Relaxed surfaces of Se15Be13 (Cm)

Miller indices refer to the conventional cell with roughly a = 54.2 Å, b = 3.6 Å, c = 5.1 Å, beta = 90.6°. A slab's termination, or an adsorbate's site, needn't be the most stable one. Unless it was free, the lattice is the bulk crystal's, which may come from another functional.

A (100) slab (13 Be and 15 Se atoms), relaxed in r2SCAN+rVV10 with the first 18 atoms held:
28
Lattice="3.637 0 0 0 5.1254 0 0 0 38.9068" pbc="T T F"
Be 0 0.645 12.498
Se 1.819 1.929 12.494
Be 1.819 3.209 14.326
Se 0 4.493 14.322
Se 1.819 1.932 16.149
Be 0 0.648 16.153
Be 1.819 3.211 17.981
Se 0 4.495 17.976
Be 0 0.65 19.808
Se 1.819 1.934 19.804
Be 1.819 3.214 21.635
Se 0 4.498 21.63
Be 0 0.652 23.462
Se 1.819 1.936 23.458
Be 1.819 3.217 25.288
Se 0 4.5 25.284
Be 0 0.633 27.132
Se 1.819 1.937 27.114
Se 0 4.572 6.898
Be 1.819 3.56 7.436
Be 0 0.638 8.78
Se 1.819 1.927 8.851
Be 1.819 3.214 10.687
Se 0 4.504 10.661
Be 1.819 3.285 28.894
Se 0 4.548 28.998
Se 1.819 1.626 30.654
Se 0 2.51 32.029

A (110) slab (39 Be and 45 Se atoms), relaxed in r2SCAN+rVV10 with the first 31 atoms held:
84
Lattice="5.1254 0 0 -0.3143 27.1247 0 0 0 24.6613" pbc="T T F"
Se 2.565 8.754 10.335
Be 3.911 10.525 10.454
Se 2.29 12.388 10.579
Se 4.911 15.638 10.797
Be 0.965 17.524 10.924
Se 4.808 19.344 11.046
Be 0.959 21.173 11.169
Se 4.807 22.993 11.291
Be 0.962 24.82 11.414
Se 4.81 26.639 11.536
Be 1.278 1.341 11.659
Se 0.001 3.16 11.781
Be 1.28 4.988 11.904
Se 0.004 6.806 12.026
Be 1.262 8.649 12.15
Se 0.06 10.507 12.275
Se 3.499 13.463 12.474
Be 3.659 15.752 12.627
Se 2.236 17.4 12.738
Be 3.524 19.232 12.861
Se 2.244 21.047 12.983
Be 3.524 22.875 13.106
Se 2.246 24.694 13.228
Be 3.526 26.522 13.351
Se 2.562 1.216 13.473
Be 3.842 3.043 13.596
Se 2.564 4.862 13.718
Be 3.846 6.688 13.841
Se 2.565 8.51 13.963
Be 3.911 10.281 14.082
Se 2.29 12.144 14.208
Se 4.864 16.061 7.141
Se 1.041 14.036 7.205
Se 4.766 19.633 7.279
Se 4.748 23.265 7.531
Be 0.75 17.88 7.732
Se 4.746 26.904 7.779
Be 0.648 21.431 7.944
Se 5.06 3.423 8.027
Be 0.631 25.055 8.19
Se -0.078 7.069 8.275
Be 0.94 1.572 8.436
Se 2.893 13.743 8.583
Be 0.933 5.225 8.684
Se 0.13 10.83 8.74
Be 0.897 8.885 8.943
Be 3.678 15.865 9.071
Se 2.333 17.641 9.115
Be 3.585 19.495 9.188
Se 2.274 21.297 9.348
Be 3.557 23.133 9.418
Se 2.265 24.945 9.596
Be 3.552 26.777 9.658
Se 2.578 1.466 9.843
Be 3.862 3.301 9.9
Se 2.575 5.113 10.091
Be 3.856 6.956 10.147
Se 4.938 15.387 14.381
Be 0.966 17.229 14.622
Se 4.825 19.086 14.673
Be 0.978 20.893 14.868
Se 4.824 22.73 14.92
Be 0.986 24.541 15.107
Se -0.299 26.371 15.166
Be 1.306 1.057 15.346
Se 0.014 2.884 15.411
Be 1.305 4.69 15.582
Se -0.002 6.525 15.671
Be 3.254 15.335 15.69
Be 1.242 8.402 15.777
Se 0.092 10.326 15.932
Be 3.184 18.943 16.079
Se 2.704 13.291 16.244
Be 3.185 22.605 16.327
Se 2.207 17.072 16.477
Be 3.191 26.248 16.571
Se 2.182 20.75 16.734
Be 3.507 2.745 16.812
Be 3.805 9.305 16.929
Be 3.465 6.332 17.049
Se 2.181 24.399 16.983
Se 2.494 0.906 17.23
Se 2.473 4.508 17.483
Se 2.408 8.1 17.762

A (110) slab (39 Be and 45 Se atoms), relaxed in r2SCAN+rVV10 with the first 30 atoms held:
84
Lattice="5.1254 0 0 -0.3143 27.1247 0 0 0 24.5879" pbc="T T F"
Se 0.06 10.751 10.38
Se 3.499 13.707 10.579
Be 3.659 15.996 10.733
Se 2.236 17.643 10.843
Be 3.524 19.476 10.966
Se 2.244 21.291 11.088
Be 3.524 23.119 11.211
Se 2.246 24.938 11.333
Be 3.526 26.765 11.456
Se 2.562 1.46 11.578
Be 3.842 3.287 11.701
Se 2.564 5.106 11.824
Be 3.846 6.932 11.946
Se 2.565 8.754 12.069
Be 3.911 10.525 12.188
Se 2.29 12.388 12.313
Se 4.911 15.638 12.531
Be 0.965 17.524 12.658
Se 4.808 19.344 12.78
Be 0.959 21.173 12.903
Se 4.807 22.993 13.025
Be 0.962 24.82 13.148
Se 4.81 26.639 13.27
Be 1.278 1.341 13.393
Se 0.001 3.16 13.515
Be 1.28 4.988 13.638
Se 0.004 6.806 13.76
Be 1.262 8.649 13.884
Se 0.06 10.507 14.009
Se 3.499 13.463 14.208
Se 2.847 13.923 6.801
Se 2.2 17.768 7.101
Se 2.185 21.48 7.33
Be 3.254 15.945 7.621
Se 2.185 25.154 7.575
Be 3.178 19.598 7.737
Se 2.499 1.69 7.82
Be 3.185 23.282 7.979
Se 2.495 5.341 8.063
Be 3.189 26.948 8.227
Se 2.478 8.988 8.293
Be 3.504 3.479 8.474
Be 3.499 7.126 8.719
Se 2.278 12.679 8.717
Se 4.93 15.807 8.94
Be 3.549 10.684 8.994
Be 0.978 17.706 8.977
Se 4.825 19.546 9.14
Be 0.982 21.381 9.204
Se 4.825 23.21 9.387
Be 0.986 25.041 9.451
Se -0.299 26.867 9.635
Be 1.303 1.57 9.697
Se 0.017 3.394 9.881
Be 1.301 5.222 9.943
Se 0.013 7.042 10.123
Be 1.265 8.895 10.204
Be 3.646 15.712 14.348
Se 2.224 17.386 14.478
Be 3.528 19.204 14.661
Se 2.253 21.043 14.724
Be 3.545 22.862 14.908
Se 2.262 24.698 14.969
Se 2.582 1.23 15.216
Be 3.55 26.519 15.153
Be 3.874 3.048 15.4
Se 2.599 4.882 15.462
Be 3.916 6.683 15.634
Se 2.711 8.515 15.646
Be 3.919 10.426 15.824
Be 0.539 17.25 15.859
Be 0.613 20.934 16.131
Se 2.351 12.009 16.177
Se 4.795 15.317 16.156
Be 0.624 24.604 16.377
Se 4.719 19.075 16.536
Be 0.946 1.148 16.627
Se 4.743 22.739 16.782
Be 0.972 4.823 16.878
Be 1.06 8.489 16.995
Se 4.75 26.406 17.029
Se 5.077 2.957 17.276
Se 0.475 10.548 17.361
Se 0.009 6.663 17.509
